Relaxed structures from a DFT study of P at the coincidence interface of Rh(111) with β-Si3N4(0001)

They can include metastable forms and reference structures, such as a clean host or a free molecule. Learned potentials proposed many of the starting structures, and made any amorphous part.

A slab (N96PRh125Si72), relaxed in r2SCAN with the first 67 atoms held:
294
Lattice="13.4368 0 0 -6.7184 11.6366 0 0 0 34" pbc="T T F"
N 11.208 1.063 15.329
N 2.041 1.396 15.323
N 6.912 1.42 15.329
N 4.489 4.951 15.323
N 0.187 5.293 15.323
N 8.804 5.268 15.328
N -2.246 8.872 15.328
N 6.876 9.137 15.328
N 2.033 9.157 15.329
Si 5.164 1.599 15.392
Si -1.199 2.487 15.392
Si 9.484 3.669 15.429
Si -1.53 5.523 15.445
Si 5.546 6.323 15.445
Si 2.751 7.554 15.392
Si 5.152 9.348 15.429
Si -1.201 10.26 15.429
Si -4.018 11.432 15.445
N -2.229 3.907 15.501
N 4.496 7.736 15.501
N -2.269 11.634 15.501
N 2.239 3.88 16.629
N 8.957 0.001 16.717
Si 1.521 2.249 16.732
N -0.155 2.424 16.71
N 4.697 2.535 16.71
Si 4.01 4.074 16.732
Si 1.185 5.317 16.732
N 2.175 6.682 16.71
N -4.48 7.759 16.713
Si 10.708 0.245 16.761
Si 7.87 1.396 16.761
N 9.006 2.753 16.848
Si 8.342 6.039 16.802
N 6.59 6.101 16.846
N -1.86 6.539 16.846
Si -2.683 8.087 16.802
Si 7.775 9.151 16.802
Si 1.574 9.999 16.761
N 4.597 10.22 16.848
N -0.169 10.304 16.848
N -4.733 10.638 16.846
Rh 6.217 4.757 18.527
Rh -0.51 6.887 18.527
Rh -5.709 11.633 18.527
Rh 10.272 2.327 18.563
Rh 8.904 4.658 18.646
Rh -1.767 9.263 18.646
Rh 3.595 9.336 18.563
Rh 6.298 9.356 18.646
Rh -0.433 11.614 18.563
Rh -0.466 2.344 18.696
Rh 4.921 2.306 18.696
Rh 2.261 6.99 18.696
Rh 3.647 0.03 18.823
Rh 8.957 0.001 18.842
Rh 11.728 0.05 18.779
Rh 7.529 2.376 18.779
Rh -1.799 4.586 18.823
Rh -3.114 6.835 18.813
Rh 4.869 7.025 18.823
Rh 7.474 7.038 18.813
Rh 0.896 9.214 18.779
Rh -4.362 9.404 18.813
Rh 2.267 2.317 18.878
Rh 0.871 4.637 18.878
Rh 3.578 4.686 18.878
P -1.275 7.487 5.628
N -2.244 3.935 6.5
N 4.486 7.76 6.5
N -2.254 11.562 6.533
Si -1.076 10.173 6.645
N 11.193 1.086 6.719
N 2.018 1.4 6.717
N 6.908 1.35 6.716
N 4.47 4.925 6.694
N 8.723 5.308 6.691
N 0.174 5.502 6.726
N -1.938 8.562 6.728
N 2.043 9.187 6.714
N 6.943 9.183 6.702
Si -1.486 5.554 6.78
Si 9.513 3.933 6.94
Si 5.292 6.273 6.946
Si 5.359 9.208 6.949
Si 2.799 0.026 6.975
Si 5.32 1.39 6.952
Si 11.984 2.462 6.959
Si 2.793 7.793 6.95
Si 3.967 4.065 8.049
N 8.966 0.005 8.098
Si 10.706 0.202 8.062
Si 7.923 1.409 8.061
Si 1.518 2.282 8.06
N 4.653 2.416 8.15
N 2.216 3.894 8.061
Si 1.185 5.324 8.072
Si 8.237 6.147 8.06
N -4.481 7.766 8.064
Si 7.915 9.182 8.073
Si 1.545 10.038 8.082
N -0.24 2.55 8.159
N 8.988 2.841 8.152
N 6.479 6.392 8.166
N 2.3 6.712 8.173
Si -2.761 7.873 8.186
N -0.219 10.213 8.163
N 4.672 10.187 8.162
N -4.401 10.553 8.175
N -2.114 6.271 8.251
N 4.483 0.01 9.569
N 11.234 0.991 9.587
N 1.959 1.412 9.58
N 6.961 1.468 9.582
Si 5.213 1.62 9.623
Si -1.212 2.438 9.63
Si 9.422 3.703 9.631
N 11.182 3.86 9.592
N 4.503 4.872 9.575
N 0.234 5.344 9.59
N 8.673 5.296 9.583
Si -1.517 5.467 9.648
Si 5.506 6.313 9.636
Si 2.722 7.589 9.636
N 4.484 7.76 9.572
N -2.227 8.771 9.59
N 1.986 9.178 9.595
N 6.962 9.226 9.589
Si 5.211 9.375 9.635
Si -1.204 10.208 9.596
Si -3.994 11.464 9.641
N 8.956 0.001 11.036
Si 10.702 0.185 11.025
Si 7.922 1.419 11.025
Si 1.525 2.271 11.023
N 4.708 2.461 11.049
N 2.238 3.877 11.029
Si 3.984 4.067 11.021
Si 1.201 5.296 11.026
Si 8.243 6.15 11.029
N -4.478 7.756 11.031
Si -2.731 7.94 11.046
Si 7.925 9.178 11.032
Si 1.522 10.034 11.027
N -0.234 10.208 11.048
N -0.226 2.453 11.053
N 8.946 2.85 11.063
N -2.009 6.335 11.08
N 6.491 6.33 11.065
N 2.237 6.725 11.054
N 4.709 10.215 11.064
N -4.48 10.605 11.067
N 4.475 0 12.515
N 11.212 1.024 12.473
N 1.995 1.407 12.472
N 6.941 1.441 12.473
Si 5.188 1.608 12.493
Si -1.205 2.461 12.496
Si 9.45 3.692 12.511
N -2.241 3.883 12.524
N 4.5 4.905 12.47
N 0.222 5.324 12.476
N 8.718 5.291 12.477
Si -1.529 5.493 12.527
Si 5.519 6.337 12.52
Si 2.73 7.572 12.497
N 4.48 7.757 12.517
N -2.224 8.789 12.481
N 1.992 9.171 12.474
N 6.94 9.197 12.478
Si 5.189 9.364 12.512
Si -1.203 10.223 12.503
Si -3.992 11.446 12.521
N 8.957 0.001 13.941
Si 10.705 0.185 13.911
Si 7.923 1.423 13.91
Si 1.523 2.269 13.908
N -0.226 2.452 13.925
N 4.707 2.458 13.924
N 2.24 3.879 13.926
Si 3.992 4.066 13.907
Si 1.203 5.304 13.909
Si 8.258 6.145 13.922
N 2.236 6.728 13.926
N -4.479 7.758 13.944
Si -2.733 7.96 13.926
Si 7.91 9.171 13.924
Si 1.521 10.032 13.911
N 8.96 2.844 13.956
N 6.508 6.319 13.963
N -2.008 6.359 13.968
N -0.227 10.222 13.953
N 4.699 10.213 13.956
N -4.502 10.599 13.964
Rh 11.618 1.544 20.849
Rh 2.249 8.556 20.85
Rh 0.89 1.524 20.922
Rh 6.286 1.527 20.85
Rh 4.947 3.885 20.922
Rh 0.877 6.217 20.921
Rh 8.921 6.185 20.914
Rh -3.104 8.508 20.913
Rh 4.916 8.554 20.949
Rh 7.617 8.569 20.913
Rh 3.631 1.54 20.979
Rh 8.952 1.556 20.958
Rh -0.479 3.837 20.979
Rh 2.238 3.872 21.032
Rh 7.598 3.891 20.963
Rh 10.287 3.852 20.952
Rh -1.786 6.184 20.962
Rh 3.565 6.249 20.979
Rh 6.25 6.205 20.964
Rh -0.454 8.508 20.964
Rh 0.889 10.849 20.957
Rh -4.467 10.873 20.963
Rh -1.767 10.855 20.953
Rh 3.593 10.857 20.961
Rh 6.292 10.863 20.966
Rh -0.441 0.771 23.133
Rh 2.244 0.773 23.149
Rh 4.942 0.772 23.14
Rh 7.616 0.775 23.129
Rh 10.303 0.767 23.128
Rh 6.266 3.104 23.133
Rh 8.947 3.104 23.144
Rh 11.637 3.083 23.143
Rh -0.449 5.42 23.149
Rh 4.921 5.428 23.148
Rh 10.289 5.416 23.131
Rh 0.89 7.746 23.134
Rh 3.574 7.767 23.14
Rh 6.268 7.768 23.129
Rh 8.957 7.752 23.093
Rh -3.122 10.074 23.131
Rh -0.45 10.068 23.144
Rh 2.234 10.079 23.129
Rh 4.938 10.086 23.145
Rh 0.886 3.099 23.166
Rh 3.585 3.09 23.167
Rh 2.244 5.433 23.165
Rh 7.595 5.434 23.152
Rh -1.791 7.733 23.152
Rh -5.806 10.091 23.155
Rh -0.458 2.318 25.312
Rh 2.241 2.321 25.338
Rh 4.934 2.316 25.312
Rh 7.611 2.316 25.323
Rh 10.294 2.318 25.304
Rh -1.798 4.643 25.324
Rh 0.894 4.646 25.338
Rh 3.58 4.65 25.336
Rh 6.268 4.643 25.323
Rh 8.954 4.648 25.319
Rh -3.144 6.972 25.298
Rh -0.443 6.977 25.323
Rh 2.241 6.987 25.311
Rh 4.925 6.983 25.323
Rh 7.614 6.986 25.297
Rh -4.472 9.298 25.3
Rh -1.789 9.3 25.32
Rh 0.9 9.304 25.324
Rh 3.584 9.31 25.304
Rh 6.272 9.305 25.32
Rh -5.828 11.635 25.324
Rh -3.129 11.627 25.324
Rh -0.444 11.628 25.304
Rh 2.239 11.63 25.312
Rh 4.924 11.635 25.324
Rh 0.894 1.548 27.476
Rh 3.587 1.544 27.479
Rh 6.271 1.544 27.472
Rh 8.955 1.545 27.47
Rh 11.64 1.551 27.471
Rh -0.455 3.874 27.481
Rh 2.239 3.876 27.492
Rh 4.926 3.875 27.475
Rh 7.612 3.878 27.477
Rh 10.298 3.877 27.475
Rh -1.791 6.205 27.46
Rh 0.896 6.205 27.474
Rh 3.584 6.209 27.479
Rh 6.272 6.202 27.46
Rh 8.956 6.206 27.46
Rh -3.139 8.528 27.462
Rh -0.449 8.528 27.479
Rh 2.243 8.533 27.471
Rh 4.927 8.532 27.475
Rh 7.617 8.529 27.463
Rh -4.483 10.858 27.462
Rh -1.791 10.856 27.476
Rh 0.899 10.858 27.471
Rh 3.581 10.862 27.472
Rh 6.271 10.859 27.478
